Relaxed structures: Pbam PbZrO3(011) on P42/mnm SnO2(101)

1 cell of PbZrO3(011) on 3 of SnO2(101), with [100] along [10-1]; the film is strained by −0.8% and −2.5% in the plane and +1.5% along its normal. The learned potential PET-MAD placed the film on the substrate, for up to three pairs of terminations. DFT then relaxed up to 6 Å on each side of the interface, with the rest of the substrate held and the rest of the film rigid, and the same atoms of each slab alone.

The interface (156 O, 24 Pb, 42 Sn and 24 Zr atoms), relaxed in r2SCAN+rVV10:
246
Lattice="0 5.7317 0 -14.2559 0 0 0 0 53.76" pbc="T T F"
O -13.379 0.989 6.979
O -8.627 0.989 6.979
O -3.876 0.989 6.979
O -12.761 3.851 6.978
O -8.009 3.851 6.978
O -3.257 3.851 6.978
Sn -12.061 2.227 7.851
Sn -7.309 2.227 7.851
Sn -2.557 2.227 7.851
Sn -14.074 5.092 7.852
Sn -9.322 5.092 7.852
Sn -4.57 5.092 7.852
O -10.97 0.513 8.55
O -6.218 0.513 8.55
O -1.466 0.513 8.55
O -10.415 3.379 8.552
O -5.663 3.379 8.552
O -0.911 3.379 8.552
O -12.801 2.027 9.733
O -8.049 2.027 9.733
O -3.297 2.027 9.733
O -13.335 4.892 9.734
O -8.584 4.892 9.734
O -3.832 4.892 9.734
Sn -11.848 0.357 10.458
Sn -7.097 0.357 10.458
Sn -2.345 0.357 10.458
Sn -9.536 3.222 10.459
Sn -4.784 3.222 10.459
Sn -0.032 3.222 10.459
O -10.431 1.568 11.279
O -5.679 1.568 11.279
O -0.927 1.568 11.279
O -10.956 4.433 11.278
O -6.204 4.433 11.278
O -1.452 4.433 11.278
O -12.803 0.232 12.307
O -8.052 0.232 12.307
O -3.299 0.232 12.307
O -13.332 3.098 12.307
O -8.58 3.098 12.307
O -3.828 3.098 12.307
Sn -9.504 1.436 13.119
Sn -4.752 1.436 13.119
Sn 0 1.436 13.119
Sn -11.88 4.302 13.119
Sn -7.128 4.302 13.119
Sn -2.376 4.302 13.119
O -10.956 2.64 13.931
O -6.204 2.64 13.931
O -1.452 2.64 13.931
O -10.427 5.506 13.931
O -5.676 5.506 13.931
O -0.923 5.506 13.931
O -13.332 1.306 14.964
O -8.58 1.306 14.964
O -3.828 1.306 14.964
O -12.803 4.172 14.964
O -8.052 4.172 14.964
O -3.299 4.172 14.964
Sn -11.88 2.51 15.776
Sn -7.128 2.51 15.776
Sn -2.376 2.51 15.776
Sn -9.504 5.376 15.776
Sn -4.752 5.376 15.776
Sn 0 5.376 15.776
O -10.956 0.848 16.588
O -6.204 0.848 16.588
O -1.452 0.848 16.588
O -10.427 3.714 16.588
O -5.676 3.714 16.588
O -0.923 3.714 16.588
O -12.803 2.38 17.621
O -8.052 2.38 17.621
O -3.299 2.38 17.621
O -13.332 5.246 17.621
O -8.58 5.246 17.621
O -3.828 5.246 17.621
Sn -11.88 0.718 18.433
Sn -7.128 0.718 18.433
Sn -2.376 0.718 18.433
Sn -9.504 3.584 18.433
Sn -4.752 3.584 18.433
Sn 0 3.584 18.433
O -10.427 1.922 19.245
O -5.676 1.922 19.245
O -0.923 1.922 19.245
O -10.956 4.788 19.245
O -6.204 4.788 19.245
O -1.452 4.788 19.245
O -12.786 0.606 20.266
O -8.094 0.58 20.273
O -3.312 0.56 20.256
O -3.835 3.445 20.265
O -13.335 3.478 20.292
O -8.614 3.458 20.304
Sn -9.503 1.795 21.147
Sn -4.714 1.77 21.073
Sn -0.003 1.795 21.071
Sn -2.394 4.637 21.077
Sn -11.876 4.698 21.081
Sn -7.165 4.663 21.073
O -0.93 0.107 21.817
O -1.526 2.938 21.816
O -6.183 3.002 21.797
O -5.726 0.136 21.854
O -10.978 3.022 21.906
O -10.453 0.173 22.025
O -13.324 1.629 22.876
O -3.849 1.587 22.941
O -8.518 1.609 22.988
O -8.021 4.468 23.001
O -3.279 4.53 22.961
O -12.766 4.686 22.956
Sn -6.922 2.767 23.648
Sn -2.333 2.789 23.718
Sn -12 2.979 23.697
Sn -4.881 5.595 23.688
Sn -0.166 5.677 23.689
Sn -9.51 5.563 23.846
O -0.66 3.867 24.317
O -6.044 1.226 24.612
O -1.426 1.157 24.559
O -10.477 3.97 24.623
O -5.683 4.022 24.563
O -9.759 0.995 25.436
O -12.515 2.149 25.384
O -3.01 3.076 25.559
Pb -0.42 2.711 26.394
Pb -7.639 1.704 26.573
Zr -11.007 2.106 26.811
Zr -4.062 2.112 26.912
O -0.253 5.03 26.855
O -4.716 0.268 27.027
O -7.619 5.357 27.096
O -5.434 3.169 27.758
O -11.773 3.689 27.783
O -11.904 0.822 27.922
O -9.324 2.293 28.08
Pb -2.287 5.182 28.282
O -2.703 1.883 28.392
Zr -6.072 5.019 28.357
Zr -13.25 5.072 28.4
Pb -9.602 4.897 28.544
O -0.055 3.327 29.064
O -0.502 0.405 29.415
O -6.945 1.049 29.365
O -7.391 3.943 29.607
O -4.66 5.345 29.915
Zr -8.483 2.182 30.112
Zr -1.365 2.211 30.111
Pb -4.973 1.992 30.233
Pb -12.162 2.452 30.159
O -12.387 4.899 30.381
O -9.958 3.574 30.636
O -9.733 0.677 30.736
O -2.441 3.717 30.982
O -2.425 0.858 31.363
O -14.189 2.097 31.633
Pb -7.311 4.856 31.795
Zr -3.785 5.026 31.824
Zr -10.916 5.094 31.809
Pb -0.256 5.288 31.839
O -7.66 2.471 32.03
O -5.028 0.958 32.351
O -5.273 3.824 32.54
O -11.828 3.42 32.798
O -12.09 0.552 32.986
O -9.448 4.781 33.314
Pb -2.579 1.963 33.504
Zr -13.315 2.222 33.518
Zr -6.189 2.154 33.532
Pb -9.784 2.395 33.548
O -2.937 5.164 33.738
O -0.501 0.757 34.033
O -0.366 3.622 34.233
O -7.286 0.762 34.539
O -7.162 3.622 34.721
O -4.709 2.333 35.01
Zr -1.473 5.024 35.23
Zr -8.593 5.094 35.233
Pb -12.153 5.246 35.21
Pb -5.039 4.816 35.26
O -12.466 1.897 35.444
O -9.83 3.422 35.768
O -10.081 0.553 35.97
O -2.395 0.964 36.198
O -2.641 3.828 36.403
O -0.004 5.349 36.728
Zr -10.994 2.223 36.941
Zr -3.876 2.155 36.938
Pb -7.421 2.431 36.91
Pb -0.307 1.998 36.963
O -7.765 4.921 37.164
O -5.311 3.635 37.439
O -5.191 0.765 37.637
O -12.105 3.629 37.93
O -11.975 0.766 38.142
O -9.534 2.079 38.434
Pb -2.676 4.856 38.624
Zr -6.281 5.094 38.638
Zr -13.406 5.026 38.653
Pb -9.877 5.288 38.668
O -3.025 2.471 38.859
O -0.393 0.958 39.18
O -0.638 3.824 39.369
O -7.194 3.42 39.627
O -7.455 0.552 39.815
O -4.813 4.781 40.143
Pb -12.2 1.963 40.333
Zr -8.68 2.222 40.347
Zr -1.554 2.154 40.361
Pb -5.149 2.395 40.377
O -12.558 5.164 40.568
O -10.084 0.676 40.748
O -10.037 3.535 41.201
O -2.738 0.837 41.41
O -2.529 3.673 41.448
O -0.118 2.381 41.889
Pb -7.467 5.242 41.935
Pb -0.229 4.807 41.96
Zr -3.975 5.048 42.038
Zr -11.102 5.074 42.083
O -7.811 1.873 42.252
O -5.016 3.265 42.614
O -5.519 0.465 42.706
O -11.878 1.213 42.734
O -12.452 4.038 43.141
Pb -2.913 2.314 43.596
O -9.698 5.439 43.618
Pb -10.021 2.133 43.755
Zr -6.328 2.11 43.874
Zr -13.373 2.235 43.851
O -3.11 4.935 44.017
O -0.221 0.611 44.34
O -7.197 3.819 44.543
O -0.569 3.365 44.834
O -4.712 1.819 45.081
O -7.572 1.039 45.158
Zr -8.526 5.069 45.195
Zr -1.465 5.088 45.167
O -11.938 2.327 45.321
Pb -4.574 5.558 46.025
Pb -11.943 4.176 46.436
O -9.84 4.444 46.513
O -2.483 5.588 46.731

The strained slab of Pbam PbZrO3(011) alone (72 O, 24 Pb and 24 Zr atoms), relaxed in r2SCAN+rVV10:
120
Lattice="0 5.7317 0 -14.2559 0 0 0 0 34.56" pbc="T T F"
O -9.95 1.627 6.637
O -2.546 2.778 6.958
Pb -0.439 2.866 7.327
Pb -7.867 1.687 7.378
O -0.48 4.927 8.052
O -4.866 0.423 8.218
Zr -10.978 2.134 8.183
Zr -3.93 2.143 8.174
O -7.74 5.409 8.289
O -11.868 3.853 8.573
O -5.26 3.377 8.866
O -12.195 0.882 9.058
O -9.331 2.283 9.332
Zr -13.338 5.013 9.52
Zr -6.131 5.103 9.492
Pb -2.464 5.072 9.635
O -2.776 1.76 9.765
Pb -9.556 4.91 9.78
O -0.037 3.139 10.11
O -0.574 0.27 10.648
O -6.939 1.016 10.664
O -7.434 3.951 10.758
O -4.635 5.347 11.105
Zr -1.349 2.144 11.284
Zr -8.475 2.175 11.328
Pb -4.982 1.986 11.425
Pb -12.204 2.414 11.397
O -12.372 4.816 11.489
O -9.733 0.649 11.93
O -9.942 3.548 11.894
O -2.403 3.71 12.135
O -2.387 0.828 12.607
O -14.137 2.071 12.795
Pb -7.308 4.83 12.989
Zr -3.782 5 13.018
Zr -10.913 5.068 13.004
Pb -0.253 5.262 13.033
O -7.657 2.445 13.225
O -5.024 0.932 13.546
O -5.27 3.798 13.734
O -11.825 3.394 13.993
O -12.086 0.526 14.18
O -9.445 4.755 14.508
Pb -2.576 1.937 14.699
Zr -6.185 2.128 14.727
Zr -13.311 2.196 14.713
Pb -9.78 2.369 14.742
O -2.933 5.138 14.933
O -0.498 0.731 15.228
O -0.363 3.596 15.427
O -7.283 0.736 15.733
O -7.159 3.596 15.916
O -4.706 2.307 16.204
Zr -1.47 4.998 16.424
Zr -8.59 5.068 16.428
Pb -12.15 5.22 16.405
Pb -5.036 4.79 16.455
O -12.462 1.871 16.638
O -9.826 3.396 16.963
O -10.077 0.527 17.164
O -2.392 0.938 17.392
O -2.638 3.802 17.598
O -0.001 5.323 17.923
Zr -3.872 2.13 18.132
Zr -10.991 2.197 18.136
Pb -7.418 2.405 18.104
Pb -0.303 1.971 18.158
O -7.762 4.895 18.358
O -5.308 3.609 18.633
O -5.188 0.739 18.832
O -12.102 3.603 19.124
O -11.972 0.74 19.336
O -9.53 2.053 19.628
Pb -2.673 4.83 19.819
Zr -13.403 5 19.848
Zr -6.278 5.068 19.833
Pb -9.874 5.262 19.863
O -3.022 2.445 20.054
O -0.39 0.932 20.375
O -0.635 3.798 20.563
O -7.19 3.394 20.822
O -7.452 0.526 21.009
O -4.81 4.755 21.337
Pb -12.197 1.937 21.528
Zr -8.677 2.196 21.542
Zr -1.551 2.128 21.556
Pb -5.146 2.369 21.571
O -12.554 5.138 21.762
O -10.081 0.65 21.943
O -10.034 3.509 22.396
O -2.735 0.811 22.605
O -2.526 3.647 22.643
O -0.115 2.354 23.084
Pb -7.463 5.216 23.13
Pb -0.226 4.781 23.155
Zr -3.972 5.022 23.232
Zr -11.098 5.048 23.278
O -7.808 1.847 23.446
O -5.012 3.239 23.808
O -5.516 0.439 23.9
O -11.875 1.187 23.929
O -12.448 4.012 24.335
Pb -2.91 2.288 24.79
O -9.694 5.413 24.813
Pb -10.017 2.107 24.949
Zr -13.369 2.209 25.046
Zr -6.325 2.084 25.069
O -3.107 4.909 25.211
O -0.217 0.585 25.535
O -7.194 3.793 25.737
O -0.566 3.339 26.029
O -4.709 1.793 26.275
O -7.569 1.013 26.353
Zr -8.523 5.043 26.39
Zr -1.462 5.062 26.361
O -11.935 2.301 26.516
Pb -4.571 5.532 27.219
Pb -11.94 4.15 27.631
O -9.837 4.418 27.708
O -2.479 5.562 27.925
